Relaxed structures from a DFT study of CH3C(C)CC(CH3)CO adsorbed on Ru(10-11)

They can include metastable forms and reference structures, such as a clean host or a free molecule. Learned potentials proposed many of the starting structures, and made any amorphous part.

A slab (C7H6ORu56), relaxed in rev-vdW-DF2 with the first 28 atoms held:
70
Lattice="9.7555 0 0 -4.8777 9.4871 0 0 0 25" pbc="T T F"
Ru 3.493 0 6
Ru 8.371 1.355 6
Ru 3.493 2.711 6
Ru -1.385 4.066 6
Ru 3.493 5.421 6
Ru -1.385 6.777 6
Ru 3.493 8.132 6
Ru 0.866 0 6.343
Ru 5.743 1.355 6.343
Ru 0.866 2.711 6.343
Ru 5.744 4.066 6.343
Ru 0.866 5.421 6.343
Ru 5.744 6.777 6.343
Ru 0.866 8.132 6.343
Ru 7.241 0 8.058
Ru 2.363 1.355 8.058
Ru 7.241 2.711 8.058
Ru 2.363 4.066 8.058
Ru -2.515 5.421 8.058
Ru 2.363 6.777 8.058
Ru -2.515 8.132 8.058
Ru 4.614 0 8.401
Ru -0.264 1.355 8.401
Ru 4.614 2.711 8.401
Ru -0.264 4.066 8.401
Ru 4.614 5.421 8.401
Ru -0.264 6.777 8.401
Ru 4.614 8.132 8.401
Ru 6.1 1.354 10.138
Ru 1.21 2.729 10.137
Ru 6.111 4.061 10.149
Ru 1.224 5.428 10.147
Ru 6.115 6.788 10.136
Ru 1.211 8.128 10.149
Ru 1.205 0.01 10.151
Ru 8.345 -0.001 10.491
Ru 3.478 1.369 10.486
Ru 8.357 2.713 10.472
Ru 3.479 4.08 10.459
Ru -1.404 5.427 10.477
Ru 3.481 6.773 10.483
Ru -1.394 8.14 10.489
Ru 0.112 1.372 12.145
Ru 5.004 8.149 12.144
Ru 0.129 9.475 12.141
Ru 4.97 2.691 12.207
Ru 0.129 4.082 12.185
Ru 5.078 5.426 12.197
Ru 0.143 6.78 12.201
Ru 2.33 0.03 12.421
Ru 7.22 1.317 12.424
Ru 2.351 8.124 12.418
Ru 2.32 2.692 12.453
Ru 7.283 3.973 12.472
Ru 2.423 5.453 12.478
Ru -2.509 6.908 12.479
C 3.696 4.02 13.292
C -1.728 5.525 13.739
O -0.379 5.486 13.866
C 5.84 4.593 13.982
C 4.724 3.699 14.26
C 7.132 4.752 14.58
H 3.539 2.32 15.389
C 4.496 2.852 15.483
H 5.288 2.102 15.623
H -1.035 4.068 15.844
C 7.622 4.091 15.838
H 7.246 3.065 15.938
H 4.459 3.486 16.386
H 7.286 4.663 16.719

A slab (C7H6ORu56), relaxed in rev-vdW-DF2 with the first 28 atoms held:
70
Lattice="9.7555 0 0 -4.8777 9.4871 0 0 0 25" pbc="T T F"
Ru 3.493 0 6
Ru 8.371 1.355 6
Ru 3.493 2.711 6
Ru -1.385 4.066 6
Ru 3.493 5.421 6
Ru -1.385 6.777 6
Ru 3.493 8.132 6
Ru 0.866 0 6.343
Ru 5.743 1.355 6.343
Ru 0.866 2.711 6.343
Ru 5.744 4.066 6.343
Ru 0.866 5.421 6.343
Ru 5.744 6.777 6.343
Ru 0.866 8.132 6.343
Ru 7.241 0 8.058
Ru 2.363 1.355 8.058
Ru 7.241 2.711 8.058
Ru 2.363 4.066 8.058
Ru -2.515 5.421 8.058
Ru 2.363 6.777 8.058
Ru -2.515 8.132 8.058
Ru 4.614 0 8.401
Ru -0.264 1.355 8.401
Ru 4.614 2.711 8.401
Ru -0.264 4.066 8.401
Ru 4.614 5.421 8.401
Ru -0.264 6.777 8.401
Ru 4.614 8.132 8.401
Ru 6.099 4.075 10.129
Ru 6.113 6.778 10.122
Ru 1.252 8.132 10.143
Ru 6.111 1.364 10.168
Ru 1.23 2.73 10.152
Ru 1.215 5.426 10.154
Ru -3.643 9.473 10.159
Ru 3.468 1.371 10.444
Ru -1.374 8.1 10.426
Ru 8.355 0.008 10.484
Ru -1.38 2.696 10.496
Ru 3.48 4.079 10.482
Ru -1.406 5.424 10.489
Ru 3.473 6.788 10.496
Ru 0.102 4.099 12.148
Ru 5.007 5.437 12.144
Ru 0.121 6.786 12.133
Ru 4.968 0.028 12.173
Ru 0.131 1.408 12.213
Ru 5.046 2.682 12.19
Ru 4.962 8.148 12.237
Ru 7.202 4.077 12.413
Ru 2.332 5.435 12.421
Ru -2.552 6.803 12.409
Ru 7.242 1.417 12.499
Ru 2.409 2.793 12.48
Ru 2.307 8.069 12.499
Ru -2.496 9.442 12.46
C 3.757 1.391 13.313
C 4.33 9.451 13.71
O 2.977 9.454 13.936
C 1.611 0.999 14.017
C 0.245 0.934 14.437
C 2.817 1.698 14.396
H 0.006 2.83 15.433
C -0.322 1.786 15.54
H 8.336 1.762 15.531
H 4.055 2.982 15.571
C 3.163 2.353 15.699
H 2.34 2.975 16.077
H 0.024 1.412 16.519
H 3.389 1.585 16.46

A slab (C7H6ORu56), relaxed in rev-vdW-DF2 with the first 28 atoms held:
70
Lattice="9.7555 0 0 -4.8777 9.4871 0 0 0 25" pbc="T T F"
Ru 3.493 0 6
Ru 8.371 1.355 6
Ru 3.493 2.711 6
Ru -1.385 4.066 6
Ru 3.493 5.421 6
Ru -1.385 6.777 6
Ru 3.493 8.132 6
Ru 0.866 0 6.343
Ru 5.743 1.355 6.343
Ru 0.866 2.711 6.343
Ru 5.744 4.066 6.343
Ru 0.866 5.421 6.343
Ru 5.744 6.777 6.343
Ru 0.866 8.132 6.343
Ru 7.241 0 8.058
Ru 2.363 1.355 8.058
Ru 7.241 2.711 8.058
Ru 2.363 4.066 8.058
Ru -2.515 5.421 8.058
Ru 2.363 6.777 8.058
Ru -2.515 8.132 8.058
Ru 4.614 0 8.401
Ru -0.264 1.355 8.401
Ru 4.614 2.711 8.401
Ru -0.264 4.066 8.401
Ru 4.614 5.421 8.401
Ru -0.264 6.777 8.401
Ru 4.614 8.132 8.401
Ru 6.123 1.367 10.144
Ru 1.226 2.724 10.121
Ru 1.22 5.426 10.132
Ru 1.233 0.026 10.162
Ru 6.086 4.07 10.153
Ru 6.113 6.776 10.163
Ru 1.238 8.13 10.162
Ru 3.488 1.39 10.442
Ru -1.403 8.128 10.436
Ru 8.353 2.71 10.492
Ru 3.467 4.075 10.482
Ru -1.409 5.418 10.486
Ru 3.493 6.799 10.495
Ru 3.485 9.484 10.484
Ru 4.994 2.715 12.128
Ru 0.124 4.069 12.143
Ru 4.978 5.397 12.141
Ru 0.077 1.353 12.237
Ru 0.17 6.806 12.192
Ru 5.027 8.094 12.225
Ru 0.13 9.474 12.154
Ru 2.317 2.714 12.406
Ru 7.209 4.055 12.42
Ru 2.324 5.414 12.415
Ru 2.43 0.074 12.492
Ru 7.178 1.443 12.499
Ru -2.469 6.695 12.467
Ru 2.364 8.08 12.486
C -1.142 8.072 13.27
C 9.157 0.064 13.714
O 7.806 0.065 13.943
C -3.373 8.47 13.959
C -2.024 8.315 14.403
C 5.056 8.594 14.457
H 3.428 7.632 15.5
H 4.992 6.771 15.595
C 4.515 7.762 15.585
C -1.567 8.541 15.815
H -0.568 9 15.816
H -1.497 7.573 16.338
H -2.27 9.184 16.364
H 4.726 8.258 16.548

A slab (C7H6ORu56), relaxed in rev-vdW-DF2 with the first 28 atoms held:
70
Lattice="9.7555 0 0 -4.8777 9.4871 0 0 0 25" pbc="T T F"
Ru 3.493 0 6
Ru 8.371 1.355 6
Ru 3.493 2.711 6
Ru -1.385 4.066 6
Ru 3.493 5.421 6
Ru -1.385 6.777 6
Ru 3.493 8.132 6
Ru 0.866 0 6.343
Ru 5.743 1.355 6.343
Ru 0.866 2.711 6.343
Ru 5.744 4.066 6.343
Ru 0.866 5.421 6.343
Ru 5.744 6.777 6.343
Ru 0.866 8.132 6.343
Ru 7.241 0 8.058
Ru 2.363 1.355 8.058
Ru 7.241 2.711 8.058
Ru 2.363 4.066 8.058
Ru -2.515 5.421 8.058
Ru 2.363 6.777 8.058
Ru -2.515 8.132 8.058
Ru 4.614 0 8.401
Ru -0.264 1.355 8.401
Ru 4.614 2.711 8.401
Ru -0.264 4.066 8.401
Ru 4.614 5.421 8.401
Ru -0.264 6.777 8.401
Ru 4.614 8.132 8.401
Ru 6.109 1.356 10.146
Ru 1.21 2.725 10.132
Ru 6.114 4.048 10.108
Ru 1.204 5.431 10.095
Ru 1.232 8.138 10.13
Ru 1.208 0.002 10.159
Ru 6.105 6.796 10.161
Ru 3.465 1.372 10.471
Ru 8.343 2.71 10.466
Ru 3.475 4.079 10.483
Ru -1.416 5.432 10.47
Ru 3.458 6.787 10.474
Ru -1.405 8.163 10.488
Ru 3.471 9.477 10.512
Ru 0.125 1.38 12.132
Ru 0.083 4.068 12.133
Ru 5.061 5.48 12.143
Ru 0.161 6.774 12.122
Ru 5.044 0 12.202
Ru 5.015 8.144 12.199
Ru 4.982 2.755 12.279
Ru 7.256 1.4 12.438
Ru 7.243 4.085 12.422
Ru -2.464 6.796 12.434
Ru 2.336 2.714 12.471
Ru 2.299 5.394 12.476
Ru 2.344 8.153 12.53
Ru -2.494 9.453 12.492
C 3.738 1.333 13.325
C 3.922 6.092 13.675
C 3.744 3.648 13.805
O 3.806 7.405 13.975
C 4.09 2.339 14.323
C 3.466 4.947 14.425
H 5.321 1.149 15.613
C 4.708 2.061 15.661
C 2.846 5.053 15.792
H 2.09 4.27 15.946
H 2.373 6.036 15.919
H 5.336 2.903 15.987
H 3.918 1.902 16.414
H 3.618 4.947 16.574

A slab (C7H6ORu56), relaxed in rev-vdW-DF2 with the first 28 atoms held:
70
Lattice="9.7555 0 0 -4.8777 9.4871 0 0 0 25" pbc="T T F"
Ru 3.493 0 6
Ru 8.371 1.355 6
Ru 3.493 2.711 6
Ru -1.385 4.066 6
Ru 3.493 5.421 6
Ru -1.385 6.777 6
Ru 3.493 8.132 6
Ru 0.866 0 6.343
Ru 5.743 1.355 6.343
Ru 0.866 2.711 6.343
Ru 5.744 4.066 6.343
Ru 0.866 5.421 6.343
Ru 5.744 6.777 6.343
Ru 0.866 8.132 6.343
Ru 7.241 0 8.058
Ru 2.363 1.355 8.058
Ru 7.241 2.711 8.058
Ru 2.363 4.066 8.058
Ru -2.515 5.421 8.058
Ru 2.363 6.777 8.058
Ru -2.515 8.132 8.058
Ru 4.614 0 8.401
Ru -0.264 1.355 8.401
Ru 4.614 2.711 8.401
Ru -0.264 4.066 8.401
Ru 4.614 5.421 8.401
Ru -0.264 6.777 8.401
Ru 4.614 8.132 8.401
Ru 6.09 1.359 10.131
Ru 1.222 2.706 10.138
Ru 6.07 4.075 10.079
Ru 6.112 6.777 10.123
Ru -3.637 9.482 10.142
Ru 1.212 5.437 10.165
Ru 1.207 8.137 10.159
Ru 8.345 0.011 10.47
Ru 3.467 1.361 10.47
Ru 8.346 2.715 10.486
Ru 3.451 4.078 10.465
Ru -1.414 5.429 10.477
Ru 3.457 6.801 10.487
Ru -1.397 8.12 10.519
Ru 5.033 0.04 12.142
Ru 4.985 2.703 12.129
Ru 5.003 5.426 12.118
Ru 0.145 1.344 12.225
Ru 0.161 4.062 12.175
Ru 0.138 6.772 12.22
Ru 5.034 8.121 12.183
Ru 2.396 0.022 12.434
Ru 2.401 2.715 12.435
Ru 7.125 4.079 12.431
Ru 2.397 5.43 12.432
Ru 7.279 1.439 12.53
Ru -2.548 6.804 12.52
Ru 2.378 8.117 12.502
C 3.754 9.467 13.33
C -1.199 4.703 13.684
C -0.973 2.256 13.856
O -1.081 6.023 13.95
C 9.156 0.927 14.311
C -0.549 3.593 14.332
H 1.27 3.255 15.473
C 0.321 3.806 15.545
H -4.444 8.946 15.472
C 0.116 0.506 15.564
H 0.552 4.876 15.647
H 0.998 1.125 15.773
H 9.188 0.587 16.426
H -0.2 3.474 16.459
